Relaxed structures: F-43m ErAuSn(110) on P42/mnm SnO2(100)

1 cell of ErAuSn(110) on 2 of SnO2(100), with [1-10] along [010]; the film is strained by +1.6% and −3.1% in the plane and +1.0% along its normal. The learned potential PET-MAD placed the film on the substrate, for up to three pairs of terminations. DFT then relaxed up to 6 Å on each side of the interface, with the rest of the substrate held and the rest of the film rigid, and the same atoms of each slab alone.

The interface (10 Au, 10 Er, 32 O and 26 Sn atoms), relaxed in r2SCAN+rVV10:
78
Lattice="0 4.7519 0 -6.4097 0 0 0 0 56" pbc="T T F"
O -3.206 1.725 6.917
O -0.001 1.725 6.917
Sn -4.808 2.321 7.952
Sn -1.603 2.321 7.952
O -3.205 3.425 8.811
O 0 3.425 8.811
O -4.809 0.973 9.469
O -1.604 0.973 9.469
Sn -3.206 0.005 10.353
Sn -0.001 0.005 10.353
O -4.809 3.822 11.261
O -1.604 3.822 11.261
O -3.205 1.451 11.812
O 0 1.451 11.812
Sn -4.807 2.376 12.725
Sn -1.602 2.376 12.725
O -3.205 3.3 13.649
O 0 3.3 13.649
O -4.807 0.923 14.178
O -1.602 0.923 14.178
Sn -3.205 0 15.101
Sn 0 0 15.101
O -4.807 3.828 16.025
O -1.602 3.828 16.025
O -3.205 1.452 16.554
O 0 1.452 16.554
Sn -4.807 2.376 17.477
Sn -1.602 2.376 17.477
O -3.205 3.3 18.401
O 0 3.3 18.401
O -4.807 0.923 18.93
O -1.602 0.923 18.93
Sn -3.205 0 19.853
Sn 0 0 19.853
O -4.801 3.811 20.748
O -1.615 3.822 20.774
O -0.02 1.421 21.346
O -3.199 1.413 21.367
Sn -4.798 2.361 22.204
Sn -1.64 2.429 22.258
O -6.372 3.34 23.026
O -3.284 3.366 23.201
O -4.873 1.003 23.844
O -1.546 1.045 23.762
Sn -0.014 4.656 24.484
Sn -3.124 0.197 24.792
O -1.592 3.618 25.231
O -5.708 3.807 26.193
Er -1.176 3.382 27.283
Au -2.973 1.016 27.481
Sn -4.346 3.411 27.734
Sn -1.347 1.036 29.79
Er -4.601 1.039 29.874
Au -6.173 3.415 29.862
Au -2.966 1.037 32.203
Sn -4.566 3.413 32.201
Er -1.367 3.413 32.203
Er -4.572 1.037 34.566
Sn -1.361 1.037 34.564
Au -6.171 3.413 34.567
Au -2.966 1.037 36.93
Sn -4.566 3.413 36.927
Er -1.367 3.413 36.929
Er -4.572 1.037 39.293
Sn -1.361 1.037 39.291
Au -6.171 3.413 39.293
Au -2.966 1.037 41.656
Sn -4.566 3.413 41.654
Er -1.367 3.413 41.656
Er -4.572 1.037 44.019
Sn -1.361 1.037 44.017
Au -6.171 3.413 44.019
Au -2.944 1.036 46.408
Sn -4.546 3.413 46.425
Er -1.341 3.412 46.441
Er -4.569 1.035 48.776
Au -6.329 3.409 48.83
Sn -1.414 1.032 48.982

The strained slab of F-43m ErAuSn(110) alone (10 Au, 10 Er and 10 Sn atoms), relaxed in r2SCAN+rVV10:
30
Lattice="0 4.7519 0 -6.4097 0 0 0 0 35.84" pbc="T T F"
Sn -4.78 3.469 7.033
Au -3.186 1.093 7.348
Er -1.513 3.469 7.374
Er -4.627 1.094 9.64
Sn -1.408 1.094 9.632
Au -6.236 3.47 9.654
Au -3.024 1.094 12.013
Sn -4.625 3.47 12.011
Er -1.425 3.47 12.013
Er -4.63 1.094 14.376
Sn -1.42 1.094 14.374
Au -6.229 3.47 14.376
Au -3.024 1.094 16.74
Sn -4.625 3.47 16.737
Er -1.425 3.47 16.739
Er -4.63 1.094 19.102
Sn -1.42 1.094 19.1
Au -6.229 3.47 19.103
Au -3.024 1.094 21.466
Sn -4.625 3.47 21.463
Er -1.425 3.47 21.466
Er -4.63 1.094 23.829
Sn -1.42 1.094 23.827
Au -6.229 3.47 23.829
Au -3.002 1.093 26.218
Sn -4.604 3.47 26.234
Er -1.399 3.469 26.251
Er -4.627 1.092 28.586
Au -6.387 3.466 28.64
Sn -1.472 1.089 28.791
